Relaxed surfaces of CsTi2W8N40Si20 (Pm)

Miller indices refer to the conventional cell with roughly a = 7.7 Å, b = 13.0 Å, c = 10.0 Å, beta = 109.2°. A slab's termination, or an adsorbate's site, needn't be the most stable one. Unless it was free, the lattice is the bulk crystal's, which may come from another functional.

A (010) slab (2 Cs, 80 N, 40 Si, 4 Ti and 16 W atoms), relaxed in r2SCAN:
142
Lattice="10.0463 0 0 -5.0089 14.5092 0 0 0 29.4149" pbc="T T F"
Cs 9.183 1.391 8.455
N 3.346 0.007 11.224
N 8.379 0.013 11.241
N 5.871 1.448 11.237
N 0.824 1.451 11.229
N 3.351 2.901 11.231
N 8.38 2.885 11.228
N 0.839 4.346 11.226
N 5.866 4.35 11.226
N -1.666 5.797 11.225
N 3.352 5.806 11.238
N 0.847 7.253 11.232
N 5.873 7.255 11.22
N -1.657 8.702 11.233
N 3.362 8.707 11.221
N 0.848 10.158 11.22
N 5.876 10.16 11.223
N -1.664 11.614 11.219
N 3.364 11.615 11.229
N -4.18 13.069 11.237
N 0.854 13.067 11.226
Si 4.191 1.451 11.736
Si 1.678 2.903 11.746
Si -0.834 4.352 11.737
Si 4.189 4.359 11.732
Si 6.704 5.806 11.725
Si -0.82 7.253 11.749
Si 4.195 7.26 11.741
Si 6.714 8.705 11.72
Si -0.824 10.157 11.739
Si 4.197 10.152 11.72
Si -3.336 11.61 11.726
Si 1.683 11.602 11.718
Si -0.824 13.06 11.725
Si 1.677 0 11.769
Si 6.696 2.903 11.769
Si 1.677 5.811 11.753
Si 1.686 8.705 11.76
Si 4.197 13.057 11.777
Si 1.689 14.506 11.778
Si 9.21 1.449 11.855
N 1.694 0.007 13.482
N 9.214 1.446 13.531
N 4.202 1.453 13.465
N 1.675 2.892 13.468
N 6.69 2.914 13.481
N -0.847 4.328 13.462
N 4.186 4.359 13.462
N 1.648 5.791 13.478
N 6.705 5.805 13.457
N -0.821 7.221 13.477
N 4.222 7.255 13.464
N 1.689 8.705 13.47
N 6.72 8.707 13.453
N -0.845 10.178 13.461
N 4.202 10.155 13.451
N -3.344 11.621 13.457
N 1.674 11.598 13.45
N -0.824 13.067 13.456
N 4.17 13.061 13.495
N 1.705 14.485 13.496
Ti 0.044 0.014 14.733
W 2.538 1.449 14.717
Ti 7.533 1.503 14.734
W 0.001 2.898 14.727
W 5.016 2.921 14.715
W 2.5 4.348 14.708
W 7.529 4.354 14.714
W -0.021 5.757 14.702
W 5.037 5.806 14.705
W -2.494 7.249 14.702
Ti 2.563 7.269 14.682
W 5.057 8.703 14.698
Ti 0.005 8.758 14.681
W -2.511 10.175 14.7
W 2.52 10.153 14.687
W 0.001 11.609 14.701
W 5.019 11.602 14.707
W 2.498 13.012 14.713
W -2.49 13.06 14.71
W 0.024 14.503 14.713
N 9.217 1.451 15.945
N 1.651 5.806 15.92
N -0.814 7.231 15.919
N 4.213 7.262 15.933
N 1.686 8.7 15.884
N 4.194 10.146 15.947
N -0.837 10.169 15.934
N 4.167 13.046 15.937
N 1.698 14.476 15.938
N 1.703 0.001 15.951
N 4.201 1.452 15.962
N 1.683 2.901 15.964
N 6.683 2.923 15.954
N -0.845 4.344 15.965
N 4.184 4.367 15.958
N 6.704 5.813 15.958
N 6.721 8.707 15.95
N -3.341 11.613 15.953
N 1.672 11.583 15.953
N -0.823 13.059 15.958
Si 1.678 5.802 17.638
Si -0.829 7.252 17.637
Si 4.196 7.255 17.645
Si 1.683 8.703 17.56
Si -0.832 10.158 17.646
Si 1.676 0.006 17.674
Si 4.196 1.45 17.695
Si 9.213 1.45 17.655
Si 1.679 2.898 17.695
Si 6.704 2.903 17.676
Si -0.836 4.348 17.697
Si 4.192 4.356 17.689
Si 6.703 5.805 17.69
Si 6.709 8.706 17.679
Si 4.197 10.158 17.668
Si -3.339 11.614 17.683
Si 1.685 11.607 17.678
Si -0.824 13.061 17.69
Si 4.196 13.065 17.662
Si 1.698 14.507 17.666
N 3.354 0.001 18.195
N 5.87 1.447 18.182
N 0.843 1.452 18.194
N 3.358 2.905 18.192
N 8.375 2.904 18.195
N 0.845 4.361 18.186
N 5.864 4.359 18.196
N -1.665 5.812 18.189
N 3.348 5.815 18.178
N 0.852 7.268 18.174
N 5.865 7.261 18.191
N -1.657 8.703 18.178
N 3.342 8.706 18.186
N 0.852 10.14 18.187
N 5.869 10.156 18.184
N -1.662 11.604 18.189
N 3.358 11.601 18.189
N -4.176 13.06 18.177
N 0.853 13.052 18.19
N 3.365 14.507 18.183
Cs 1.655 8.646 20.959

A (010) slab with O added as an adsorbate (2 Cs, 80 N, 1 O, 40 Si, 4 Ti and 16 W atoms), relaxed in r2SCAN with the first 81 atoms held:
143
Lattice="10.0463 0 0 -5.0089 14.5092 0 0 0 29.4149" pbc="T T F"
Cs 9.175 1.378 7.206
N 3.346 0.007 9.974
N 8.379 0.013 9.991
N 5.871 1.449 9.987
N 0.824 1.451 9.979
N 3.351 2.901 9.981
N 8.38 2.885 9.978
N 0.84 4.347 9.976
N 5.866 4.35 9.976
N -1.666 5.797 9.975
N 3.352 5.806 9.988
N 0.847 7.253 9.982
N 5.873 7.256 9.97
N -1.657 8.702 9.983
N 3.362 8.707 9.971
N 0.848 10.158 9.97
N 5.877 10.16 9.973
N -1.664 11.614 9.969
N 3.364 11.616 9.979
N -4.18 13.07 9.987
N 0.854 13.067 9.976
Si 1.677 0.001 10.519
Si 4.191 1.451 10.486
Si 1.678 2.904 10.496
Si 6.696 2.903 10.519
Si -0.834 4.352 10.487
Si 4.189 4.359 10.482
Si 1.677 5.811 10.503
Si 6.704 5.806 10.475
Si -0.82 7.253 10.499
Si 4.195 7.261 10.491
Si 1.686 8.705 10.51
Si 6.715 8.705 10.47
Si -0.823 10.157 10.489
Si 4.198 10.153 10.47
Si -3.336 11.61 10.476
Si 1.683 11.602 10.468
Si -0.824 13.06 10.475
Si 4.197 13.057 10.527
Si 1.689 14.507 10.528
Si 9.21 1.449 10.605
N 1.694 0.007 12.232
N 4.202 1.453 12.215
N 1.676 2.892 12.218
N 6.69 2.915 12.231
N -0.847 4.328 12.212
N 4.186 4.359 12.212
N 1.648 5.792 12.228
N 6.705 5.805 12.207
N -0.82 7.221 12.226
N 4.222 7.256 12.214
N 1.689 8.706 12.22
N 6.72 8.707 12.203
N -0.845 10.178 12.21
N 4.202 10.156 12.201
N -3.344 11.622 12.207
N 1.674 11.599 12.2
N -0.824 13.067 12.206
N 4.17 13.061 12.245
N 1.705 14.486 12.246
N 9.214 1.446 12.281
Ti 2.563 7.269 13.431
W 5.057 8.703 13.448
Ti 0.005 8.758 13.431
W 2.52 10.153 13.438
Ti 0.044 0.015 13.483
W 2.538 1.449 13.467
Ti 7.533 1.504 13.484
W 0.001 2.898 13.477
W 5.017 2.921 13.465
W 2.5 4.348 13.458
W 7.529 4.355 13.464
W -0.021 5.758 13.452
W 5.037 5.806 13.455
W -2.494 7.249 13.452
W -2.511 10.176 13.45
W 0.002 11.609 13.451
W 5.019 11.602 13.457
W 2.498 13.012 13.463
W -2.49 13.06 13.46
W 0.024 14.503 13.463
N 1.685 8.703 14.64
N 1.686 11.573 14.569
N 1.708 0.004 14.691
N 4.201 1.45 14.706
N 9.219 1.456 14.69
N 1.68 2.903 14.71
N 6.681 2.928 14.698
N -0.843 4.343 14.712
N 4.184 4.364 14.702
N 1.653 5.809 14.664
N 6.705 5.813 14.703
N -0.816 7.233 14.661
N 4.217 7.266 14.678
N 6.721 8.704 14.689
N 4.197 10.15 14.696
N -0.833 10.172 14.675
N -3.343 11.61 14.696
N -0.816 13.062 14.707
N 4.179 13.056 14.685
N 1.693 14.481 14.688
Si 9.212 1.442 16.412
Si 6.703 2.896 16.43
Si 4.191 4.36 16.443
Si 1.677 5.82 16.399
Si 6.703 5.812 16.443
Si -0.821 7.264 16.393
Si 4.189 7.274 16.41
Si 6.71 8.718 16.43
Si 1.681 8.75 16.363
Si -0.789 10.177 16.4
Si 4.164 10.185 16.446
Si -3.336 11.615 16.441
Si 4.17 13.041 16.428
Si -3.328 14.506 16.426
Si 1.695 14.467 16.435
Si 4.2 1.443 16.452
Si 1.68 2.899 16.451
Si -0.834 4.351 16.453
Si -0.781 13.044 16.46
N 5.874 1.444 16.915
N 0.845 1.45 16.93
N 3.36 2.905 16.93
N 8.377 2.903 16.933
N 0.847 4.363 16.923
N 5.866 4.36 16.932
N -1.664 5.816 16.925
N 3.351 5.818 16.907
N 0.849 7.272 16.9
N 5.867 7.267 16.924
N -1.655 8.714 16.908
N 3.348 8.715 16.915
N 5.868 10.16 16.911
N -1.656 11.604 16.929
N -4.176 13.061 16.907
N -1.651 14.504 16.923
N 3.367 14.507 16.924
N 0.839 10.138 16.968
N 3.369 11.612 16.988
N 0.856 13.063 16.998
Si 1.692 11.604 17.645
O 1.633 11.488 19.194
Cs 0.339 9.362 20.098
